Relaxed structures from a DFT study of Hf on Ru's site at the intrinsic stacking fault on (111) in Ru (Fm-3m)

They can include metastable forms, forms that only their symmetry keeps from distorting, and reference structures, such as a clean host or a free molecule. Many lattices were held, and may come from another functional. Learned potentials proposed many of the starting structures, and made any amorphous part.

A periodic cell with the fault and a point defect at one site (1 Hf and 131 Ru atoms), relaxed in r2SCAN:
132
Lattice="8.0307 -4.6366 0 0 9.2731 0 0 0 23.9451" pbc="T T T"
Ru 4.016 -2.319 0.042
Ru 6.691 -2.318 0.045
Ru 0 0 0.044
Ru 2.677 0 0.044
Ru 5.354 0 0.042
Ru 1.338 2.319 0.044
Ru 4.017 2.319 0.045
Ru 6.692 2.318 0.042
Ru 0 4.637 0.042
Ru 2.677 4.637 0.042
Ru 5.353 4.637 0.042
Ru 1.338 6.953 0.045
Ru 5.355 -3.092 2.226
Ru 1.338 -0.772 2.222
Ru 4.012 -0.771 2.22
Ru 6.694 -0.773 2.226
Ru 0 1.545 2.222
Ru 2.677 1.545 2.222
Ru 5.353 1.545 2.226
Ru 1.338 3.86 2.22
Ru 4.014 3.863 2.226
Ru 6.695 3.866 2.22
Ru 0 6.184 2.226
Ru 2.677 6.184 2.226
Ru 5.351 -1.544 4.412
Ru 8.028 -1.543 4.403
Ru 1.338 0.773 4.412
Ru 4.019 0.774 4.403
Ru 6.692 0.773 4.423
Ru 2.679 3.094 4.403
Ru 5.357 3.093 4.412
Ru 8.03 3.087 4.403
Ru 1.338 5.406 4.412
Ru 4.015 5.409 4.423
Ru 6.689 5.41 4.403
Ru 2.678 7.724 4.403
Ru 6.685 -2.314 6.581
Ru 0.006 0.003 6.582
Ru 2.671 0.003 6.582
Ru 5.356 0.003 6.579
Ru 8.027 0 6.579
Ru 1.338 2.312 6.582
Ru 4.023 2.322 6.581
Ru 6.694 2.315 6.579
Ru 2.68 4.637 6.579
Ru 5.352 4.64 6.579
Ru 1.338 6.946 6.581
Ru 4.014 6.952 6.579
Ru 7.974 -3.058 8.716
Ru 2.733 1.578 8.716
Ru 1.338 8.435 8.716
Ru 5.358 -3.077 8.794
Ru 4.002 -0.765 8.808
Ru 6.682 -0.783 8.794
Ru 5.35 1.56 8.794
Ru 1.338 3.848 8.808
Ru 4.026 3.853 8.794
Ru 6.706 3.872 8.808
Ru 0.014 6.178 8.794
Ru 2.663 6.178 8.794
Hf 1.338 0.773 10.918
Ru 5.355 -1.546 10.968
Ru 8.016 -1.508 10.964
Ru 4.055 0.767 10.964
Ru 6.692 0.773 10.963
Ru 2.692 3.128 10.964
Ru 5.353 3.09 10.968
Ru 8.006 3.06 10.964
Ru 1.338 5.411 10.968
Ru 4.015 5.409 10.963
Ru 6.653 5.403 10.964
Ru 2.702 7.696 10.964
Ru 5.351 -3.087 13.083
Ru 8.009 -3.079 13.121
Ru 4.007 -0.768 13.074
Ru 6.687 -0.772 13.083
Ru 5.357 1.55 13.083
Ru 2.699 1.558 13.121
Ru 1.338 3.855 13.074
Ru 4.021 3.864 13.083
Ru 6.7 3.868 13.074
Ru 0.002 6.177 13.083
Ru 2.675 6.177 13.083
Ru 1.338 8.475 13.121
Ru 5.355 -1.546 15.236
Ru 1.338 0.773 15.206
Ru 6.692 0.773 15.243
Ru 5.353 3.09 15.236
Ru 1.338 5.41 15.236
Ru 4.015 5.409 15.243
Ru 8.021 -1.538 15.262
Ru 4.026 0.777 15.262
Ru 2.686 3.098 15.262
Ru 8.029 3.079 15.262
Ru 6.681 5.414 15.262
Ru 2.678 7.716 15.262
Ru 6.697 -2.321 17.448
Ru 4.011 2.316 17.448
Ru 1.338 6.96 17.448
Ru 4.013 -2.317 17.451
Ru 2.678 -0.001 17.456
Ru 5.352 0.001 17.451
Ru 1.338 2.32 17.456
Ru 6.694 2.319 17.451
Ru 0 4.634 17.451
Ru 2.677 4.634 17.451
Ru 5.356 4.638 17.451
Ru 8.029 4.636 17.456
Ru 5.353 -3.091 19.623
Ru 1.338 -0.771 19.621
Ru 4.015 -0.773 19.618
Ru 6.692 -0.772 19.623
Ru 0.001 1.545 19.621
Ru 2.676 1.545 19.621
Ru 5.355 1.545 19.623
Ru 1.338 3.864 19.618
Ru 4.016 3.865 19.623
Ru 6.692 3.864 19.618
Ru -0.001 6.181 19.623
Ru 2.677 6.181 19.623
Ru 6.693 -3.863 21.807
Ru 2.676 -1.545 21.807
Ru 5.353 -1.545 21.809
Ru 1.338 0.773 21.804
Ru 4.014 0.773 21.807
Ru 6.692 0.773 21.805
Ru 0 3.09 21.807
Ru 2.677 3.09 21.807
Ru 5.354 3.091 21.809
Ru 1.338 5.409 21.809
Ru 4.015 5.409 21.805
Ru 0.001 7.728 21.807

A periodic cell with the fault and a point defect at one site (1 Hf and 131 Ru atoms), relaxed in r2SCAN:
132
Lattice="8.0307 -4.6366 0 0 9.2731 0 0 0 23.9451" pbc="T T T"
Ru 4.016 -2.317 0.041
Ru 6.693 -2.319 0.041
Ru 0.003 0.002 0.033
Ru 2.677 0 0.039
Ru 5.351 0.002 0.033
Ru 1.338 2.318 0.039
Ru 4.015 2.318 0.039
Ru 6.692 2.318 0.041
Ru 0.001 4.636 0.041
Ru 2.677 4.633 0.033
Ru 5.353 4.636 0.041
Ru 1.338 6.956 0.041
Ru 5.354 -3.091 2.236
Ru 8.027 -3.092 2.212
Ru 4.018 -0.775 2.212
Ru 6.69 -0.771 2.225
Ru 2.677 1.546 2.219
Ru 5.357 1.544 2.212
Ru 1.338 3.867 2.212
Ru 4.016 3.867 2.212
Ru 6.695 3.865 2.225
Ru 0 6.182 2.236
Ru 2.677 6.179 2.225
Ru 1.336 8.498 2.212
Ru 6.691 -3.859 4.407
Ru 5.35 -1.549 4.407
Ru 8.016 -1.537 4.402
Ru 1.342 0.775 4.405
Ru 4.012 0.775 4.405
Ru 6.693 0.778 4.407
Ru 2.677 3.087 4.405
Ru 5.369 3.1 4.402
Ru 1.333 5.408 4.407
Ru 4.021 5.408 4.407
Ru 0.004 7.724 4.407
Ru 2.677 7.71 4.402
Ru 2.677 -0.053 6.511
Ru 1.293 2.345 6.511
Ru 4.061 2.345 6.511
Ru 6.702 -2.307 6.587
Ru 0.025 0.014 6.613
Ru 5.329 0.014 6.613
Ru 8.026 -0.015 6.587
Ru 6.682 2.33 6.587
Ru 2.677 4.608 6.613
Ru 5.359 4.622 6.587
Ru 1.354 6.958 6.587
Ru 4 6.958 6.587
Hf 2.677 1.546 8.737
Ru 5.354 -3.091 8.799
Ru 7.96 -3.101 8.803
Ru 4.059 -0.829 8.803
Ru 6.69 -0.771 8.808
Ru 5.424 1.536 8.803
Ru 1.312 3.93 8.803
Ru 4.042 3.93 8.803
Ru 6.695 3.865 8.808
Ru 0 6.182 8.799
Ru 2.677 6.179 8.808
Ru 1.295 8.444 8.803
Ru 2.677 -1.532 10.96
Ru 5.355 -1.546 10.977
Ru 1.324 0.765 11.011
Ru 4.029 0.765 11.011
Ru 6.694 0.772 10.977
Ru 0.012 3.084 10.96
Ru 2.677 3.107 11.011
Ru 5.342 3.084 10.96
Ru 8.029 3.09 10.977
Ru 1.339 5.411 10.977
Ru 4.015 5.411 10.977
Ru 6.691 5.408 10.977
Ru 5.354 -3.091 13.083
Ru 8.024 -3.087 13.093
Ru 4.016 -0.781 13.093
Ru 6.695 -0.774 13.075
Ru 2.677 1.546 13.081
Ru 5.361 1.549 13.093
Ru 1.331 3.868 13.093
Ru 4.022 3.868 13.093
Ru 6.69 3.862 13.075
Ru 0 6.182 13.083
Ru 2.677 6.185 13.075
Ru 1.338 8.492 13.093
Ru 6.695 -3.866 15.248
Ru 2.677 -1.541 15.23
Ru 5.355 -1.541 15.248
Ru 1.331 0.768 15.243
Ru 4.023 0.768 15.243
Ru 6.689 0.77 15.248
Ru 0.004 3.089 15.23
Ru 2.677 3.1 15.243
Ru 5.35 3.089 15.23
Ru 1.342 5.408 15.248
Ru 4.011 5.408 15.248
Ru -0.001 7.732 15.248
Ru 4.017 -2.319 17.449
Ru 6.691 -2.32 17.449
Ru 2.677 0.003 17.447
Ru 5.355 -0.001 17.446
Ru 1.341 2.317 17.447
Ru 4.013 2.317 17.447
Ru 6.694 2.317 17.449
Ru 0 4.639 17.449
Ru 2.677 4.638 17.446
Ru 5.353 4.639 17.449
Ru 8.029 4.636 17.446
Ru 1.336 6.954 17.449
Ru 5.354 -3.091 19.61
Ru 1.34 -0.773 19.618
Ru 4.014 -0.773 19.618
Ru 6.693 -0.773 19.619
Ru 0.001 1.547 19.618
Ru 2.677 1.546 19.61
Ru 5.353 1.547 19.618
Ru 1.338 3.863 19.618
Ru 4.016 3.863 19.618
Ru 6.691 3.863 19.619
Ru 0 6.182 19.61
Ru 2.677 6.183 19.619
Ru 6.692 -3.863 21.803
Ru 5.353 -1.546 21.803
Ru 8.029 -1.544 21.804
Ru 1.338 0.772 21.803
Ru 4.016 0.772 21.803
Ru 6.693 0.774 21.803
Ru 2.677 3.092 21.803
Ru 5.356 3.092 21.804
Ru 1.337 5.409 21.803
Ru 4.016 5.409 21.803
Ru 0.001 7.727 21.803
Ru 2.677 7.725 21.804

A periodic cell with the fault and a point defect at one site (1 Hf and 131 Ru atoms), relaxed in r2SCAN:
132
Lattice="8.0307 -4.6366 0 0 9.2731 0 0 0 23.9451" pbc="T T T"
Ru 4.012 -2.316 0.038
Ru 6.692 -2.315 0.026
Ru 0 0 0.031
Ru 2.68 -0.002 0.026
Ru 5.354 0 0.048
Ru 1.338 2.322 0.026
Ru 4.019 2.32 0.038
Ru 6.689 2.317 0.026
Ru 0 4.632 0.038
Ru 2.677 4.637 0.048
Ru 5.351 4.635 0.026
Ru 1.341 6.953 0.026
Ru 5.343 -3.085 2.216
Ru 1.332 -0.769 2.216
Ru 4.02 -0.768 2.213
Ru 6.686 -0.772 2.213
Ru 0 1.538 2.216
Ru 5.356 1.539 2.213
Ru 2.687 1.552 2.216
Ru 1.345 3.865 2.213
Ru 4.011 3.869 2.213
Ru 6.698 3.867 2.216
Ru 0 6.17 2.216
Ru 2.675 6.176 2.213
Ru 6.65 -3.839 4.339
Ru 1.381 0.797 4.339
Ru 0 7.679 4.339
Ru 5.347 -1.557 4.41
Ru 2.652 -1.531 4.441
Ru 4.009 0.785 4.41
Ru 6.706 0.772 4.41
Ru 0 3.062 4.441
Ru 2.684 3.08 4.41
Ru 5.379 3.105 4.441
Ru 1.325 5.409 4.41
Ru 4.022 5.421 4.41
Ru 4.016 -2.319 6.591
Ru 6.656 -2.256 6.596
Hf 0 0 6.594
Ru 2.749 0.001 6.596
Ru 5.354 0 6.588
Ru 4.014 2.318 6.591
Ru 6.657 2.256 6.596
Ru 1.375 2.38 6.596
Ru 0 4.638 6.591
Ru 2.677 4.637 6.588
Ru 5.282 4.637 6.596
Ru 1.374 6.892 6.596
Ru 5.377 -3.105 8.793
Ru 3.999 -0.785 8.809
Ru 6.711 -0.781 8.809
Ru 2.653 1.532 8.793
Ru 5.352 1.565 8.809
Ru 1.32 3.856 8.809
Ru 4.031 3.852 8.809
Ru 0 6.209 8.793
Ru 2.679 6.202 8.809
Ru 1.382 -0.798 8.872
Ru 0 1.596 8.872
Ru 6.648 3.839 8.872
Ru 6.688 -3.861 10.981
Ru 2.685 -1.55 10.982
Ru 5.355 -1.547 10.973
Ru 1.343 0.775 10.981
Ru 4.013 0.772 10.973
Ru 6.693 0.775 10.973
Ru 0 3.1 10.982
Ru 2.675 3.09 10.973
Ru 5.346 3.087 10.982
Ru 1.338 5.411 10.973
Ru 4.017 5.409 10.973
Ru 0 7.723 10.981
Ru 5.354 -3.091 13.077
Ru 1.338 -0.772 13.087
Ru 4.018 -0.772 13.079
Ru 6.69 -0.771 13.079
Ru 0 1.545 13.087
Ru 2.676 1.545 13.077
Ru 5.353 1.543 13.079
Ru 1.34 3.866 13.079
Ru 4.013 3.864 13.079
Ru 6.693 3.864 13.087
Ru 0 6.183 13.077
Ru 2.678 6.18 13.079
Ru 6.692 -3.864 15.244
Ru 2.678 -1.546 15.235
Ru 5.351 -1.545 15.242
Ru 1.339 0.773 15.244
Ru 4.017 0.775 15.242
Ru 6.693 0.77 15.242
Ru 0 3.092 15.235
Ru 2.68 3.092 15.242
Ru 5.353 3.09 15.235
Ru 1.338 5.407 15.242
Ru 4.013 5.411 15.242
Ru 0 7.727 15.244
Ru 4.017 -2.319 17.442
Ru 6.693 -2.319 17.444
Ru 0 0 17.441
Ru 2.676 0 17.444
Ru 5.354 0 17.441
Ru 1.338 2.318 17.444
Ru 4.013 2.317 17.442
Ru 6.693 2.319 17.444
Ru 0 4.639 17.442
Ru 2.677 4.637 17.441
Ru 5.354 4.637 17.444
Ru 1.338 6.955 17.444
Ru 5.352 -3.09 19.611
Ru 1.339 -0.773 19.613
Ru 4.016 -0.772 19.612
Ru 6.691 -0.773 19.612
Ru 0 1.547 19.613
Ru 2.679 1.547 19.611
Ru 5.354 1.545 19.612
Ru 1.339 3.864 19.612
Ru 4.015 3.864 19.612
Ru 6.691 3.863 19.613
Ru 0 6.18 19.611
Ru 2.677 6.181 19.612
Ru 6.692 -3.864 21.797
Ru 2.676 -1.545 21.796
Ru 5.355 -1.546 21.799
Ru 1.338 0.773 21.797
Ru 4.014 0.772 21.799
Ru 6.693 0.774 21.799
Ru 0 3.09 21.796
Ru 2.676 3.09 21.799
Ru 5.355 3.092 21.796
Ru 1.338 5.411 21.799
Ru 4.017 5.409 21.799
Ru 0 7.728 21.797

A periodic cell with the fault and a point defect at one site (1 Hf and 131 Ru atoms), relaxed in r2SCAN:
132
Lattice="8.0307 -4.6366 0 0 9.2731 0 0 0 23.9451" pbc="T T T"
Ru 6.701 -2.308 0.036
Ru 8.026 -0.013 0.036
Ru 6.684 2.329 0.036
Ru 5.359 4.624 0.036
Ru 1.352 6.957 0.036
Ru 4.002 6.957 0.036
Ru 0.026 0.015 0.062
Ru 5.328 0.015 0.062
Ru 2.677 4.606 0.062
Ru 5.354 -3.091 2.229
Ru 7.958 -3.091 2.229
Ru 4.052 -0.836 2.229
Ru 6.693 -0.773 2.229
Hf 2.677 1.546 2.228
Ru 5.427 1.546 2.229
Ru 1.302 3.927 2.229
Ru 4.052 3.927 2.229
Ru 6.691 3.863 2.229
Ru 0 6.182 2.229
Ru 2.677 6.183 2.229
Ru 1.302 8.437 2.229
Ru 2.677 -1.516 4.405
Ru 5.357 -1.531 4.43
Ru 6.681 0.762 4.43
Ru 0.025 3.076 4.405
Ru 5.329 3.076 4.405
Ru 8.027 3.106 4.43
Ru 1.353 5.405 4.43
Ru 4.001 5.405 4.43
Ru 6.703 5.399 4.43
Ru 1.298 0.749 4.495
Ru 4.056 0.749 4.495
Ru 2.677 3.138 4.495
Ru 4.02 -2.319 6.606
Ru 6.689 -2.321 6.606
Ru 2.677 0.006 6.607
Ru 5.366 -0.007 6.606
Ru 1.344 2.315 6.607
Ru 4.01 2.315 6.607
Ru 6.696 2.315 6.606
Ru 0.001 4.641 6.606
Ru 5.353 4.641 6.606
Ru 8.019 4.63 6.606
Ru 2.677 4.651 6.606
Ru 1.334 6.954 6.606
Ru 5.354 -3.091 8.795
Ru 8.028 -3.09 8.817
Ru 4.016 -0.776 8.817
Ru 6.694 -0.774 8.807
Ru 2.677 1.546 8.812
Ru 5.357 1.546 8.817
Ru 1.336 3.866 8.817
Ru 4.018 3.866 8.817
Ru 6.69 3.863 8.807
Ru 0 6.182 8.795
Ru 2.677 6.184 8.807
Ru 1.338 8.497 8.817
Ru 6.691 -3.864 10.968
Ru 2.677 -1.545 10.971
Ru 5.355 -1.546 10.968
Ru 1.338 0.773 10.97
Ru 4.016 0.773 10.97
Ru 6.693 0.773 10.968
Ru 0 3.091 10.971
Ru 2.677 3.091 10.97
Ru 5.353 3.091 10.971
Ru 1.338 5.41 10.968
Ru 4.016 5.41 10.968
Ru -0.001 7.727 10.968
Ru 5.354 -3.091 13.07
Ru 1.338 -0.772 13.073
Ru 4.016 -0.772 13.073
Ru 6.692 -0.773 13.072
Ru 0 1.545 13.073
Ru 2.677 1.546 13.074
Ru 5.354 1.545 13.073
Ru 1.339 3.864 13.073
Ru 4.015 3.864 13.073
Ru 6.693 3.864 13.072
Ru 0 6.182 13.07
Ru 2.677 6.182 13.072
Ru 6.692 -3.862 15.232
Ru 5.353 -1.546 15.232
Ru 8.028 -1.544 15.232
Ru 1.337 0.772 15.232
Ru 4.017 0.772 15.232
Ru 6.692 0.774 15.232
Ru 2.677 3.093 15.232
Ru 5.357 3.093 15.232
Ru 1.337 5.409 15.232
Ru 4.017 5.409 15.232
Ru 0.001 7.727 15.232
Ru 2.677 7.724 15.232
Ru 4.015 -2.318 17.435
Ru 6.693 -2.319 17.435
Ru 0.001 0 17.431
Ru 2.677 0.001 17.435
Ru 5.353 0 17.431
Ru 1.339 2.318 17.435
Ru 4.015 2.318 17.435
Ru 6.692 2.318 17.435
Ru 0 4.636 17.435
Ru 2.677 4.636 17.431
Ru 5.353 4.636 17.435
Ru 1.338 6.955 17.435
Ru 5.354 -3.091 19.62
Ru 8.028 -3.093 19.597
Ru 4.018 -0.775 19.597
Ru 6.689 -0.771 19.608
Ru 2.677 1.546 19.602
Ru 5.357 1.544 19.597
Ru 1.338 3.867 19.597
Ru 4.016 3.867 19.597
Ru 6.695 3.865 19.608
Ru 0 6.182 19.62
Ru 2.677 6.179 19.608
Ru 1.336 8.498 19.597
Ru 6.687 -3.859 21.79
Ru 5.352 -1.552 21.79
Ru 8.02 -1.539 21.792
Ru 1.344 0.776 21.792
Ru 4.01 0.776 21.792
Ru 6.697 0.777 21.79
Ru 2.677 3.084 21.792
Ru 5.365 3.097 21.792
Ru 1.332 5.411 21.79
Ru 4.022 5.411 21.79
Ru 0.002 7.721 21.79
Ru 2.677 7.715 21.792
Ru 2.677 -0.049 23.911
Ru 1.296 2.343 23.911
Ru 4.057 2.343 23.911

A periodic cell with the fault and a point defect at one site (1 Hf and 131 Ru atoms), relaxed in r2SCAN:
132
Lattice="8.0307 -4.6366 0 0 9.2731 0 0 0 23.9451" pbc="T T T"
Ru 4.015 -2.318 0.044
Ru 6.657 -2.257 0.044
Hf 0 0 0.044
Ru 2.748 0 0.044
Ru 5.354 0 0.044
Ru 4.015 2.318 0.044
Ru 6.657 2.257 0.044
Ru 1.374 2.38 0.044
Ru 0 4.637 0.044
Ru 2.677 4.637 0.044
Ru 5.283 4.637 0.044
Ru 1.374 6.893 0.044
Ru 5.38 -3.106 2.213
Ru 4.006 -0.785 2.238
Ru 6.707 -0.775 2.238
Ru 2.651 1.53 2.213
Ru 5.348 1.56 2.238
Ru 1.323 3.861 2.238
Ru 4.025 3.852 2.238
Ru 0 6.212 2.213
Ru 2.682 6.196 2.238
Ru 1.383 -0.799 2.307
Ru 0 1.597 2.307
Ru 6.648 3.838 2.307
Ru 6.699 -3.868 4.432
Ru 2.686 -1.551 4.434
Ru 5.356 -1.54 4.433
Ru 1.332 0.769 4.432
Ru 4.019 0.768 4.433
Ru 6.686 0.772 4.433
Ru 0 3.102 4.434
Ru 2.675 3.097 4.433
Ru 5.345 3.086 4.434
Ru 1.344 5.409 4.433
Ru 4.012 5.404 4.433
Ru 0 7.735 4.432
Ru 4.018 -2.32 6.598
Ru 6.69 -2.316 6.61
Ru 0 0 6.604
Ru 2.68 0.001 6.61
Ru 5.354 0 6.587
Ru 1.341 2.321 6.61
Ru 4.012 2.317 6.598
Ru 6.692 2.315 6.61
Ru 0 4.64 6.598
Ru 2.677 4.637 6.587
Ru 5.35 4.638 6.61
Ru 1.339 6.951 6.61
Ru 5.357 -3.093 8.809
Ru 1.338 -0.773 8.806
Ru 4.014 -0.772 8.805
Ru 6.692 -0.774 8.805
Ru 0 1.545 8.806
Ru 2.674 1.544 8.809
Ru 5.355 1.546 8.805
Ru 1.339 3.862 8.805
Ru 4.017 3.865 8.805
Ru 6.692 3.864 8.806
Ru 0 6.186 8.809
Ru 2.675 6.183 8.805
Ru 6.692 -3.864 10.966
Ru 2.678 -1.546 10.963
Ru 5.354 -1.545 10.965
Ru 1.339 0.773 10.966
Ru 4.016 0.772 10.965
Ru 6.691 0.773 10.965
Ru 0 3.092 10.963
Ru 2.676 3.092 10.965
Ru 5.353 3.091 10.963
Ru 1.339 5.409 10.965
Ru 4.015 5.408 10.965
Ru 0 7.727 10.966
Ru 5.353 -3.091 13.071
Ru 1.339 -0.773 13.068
Ru 4.016 -0.772 13.069
Ru 6.691 -0.773 13.069
Ru 0 1.546 13.068
Ru 2.678 1.546 13.071
Ru 5.354 1.545 13.069
Ru 1.339 3.864 13.069
Ru 4.015 3.865 13.069
Ru 6.692 3.864 13.068
Ru 0 6.181 13.071
Ru 2.676 6.181 13.069
Ru 6.692 -3.864 15.228
Ru 2.674 -1.544 15.224
Ru 5.355 -1.546 15.229
Ru 1.338 0.773 15.228
Ru 4.014 0.772 15.229
Ru 6.692 0.774 15.229
Ru 0 3.087 15.224
Ru 2.675 3.09 15.229
Ru 5.357 3.093 15.224
Ru 1.339 5.411 15.229
Ru 4.017 5.408 15.229
Ru 0 7.728 15.228
Ru 4.012 -2.317 17.436
Ru 6.692 -2.315 17.424
Ru 0 0 17.429
Ru 2.68 -0.001 17.424
Ru 5.354 0 17.447
Ru 1.339 2.322 17.424
Ru 4.018 2.32 17.436
Ru 6.69 2.316 17.424
Ru 0 4.633 17.436
Ru 2.677 4.637 17.447
Ru 5.35 4.635 17.424
Ru 1.341 6.952 17.424
Ru 5.345 -3.086 19.6
Ru 1.332 -0.769 19.602
Ru 4.019 -0.768 19.601
Ru 6.686 -0.772 19.601
Ru 0 1.538 19.602
Ru 5.356 1.54 19.601
Ru 2.686 1.551 19.6
Ru 1.344 3.865 19.601
Ru 4.012 3.869 19.601
Ru 6.699 3.868 19.602
Ru 0 6.171 19.6
Ru 2.675 6.176 19.601
Ru 6.648 -3.838 21.727
Ru 1.383 0.799 21.727
Ru 0 7.676 21.727
Ru 5.348 -1.56 21.796
Ru 2.651 -1.53 21.821
Ru 4.006 0.785 21.796
Ru 6.707 0.775 21.796
Ru 0 3.061 21.821
Ru 2.682 3.077 21.796
Ru 5.38 3.106 21.821
Ru 1.323 5.412 21.796
Ru 4.025 5.421 21.796
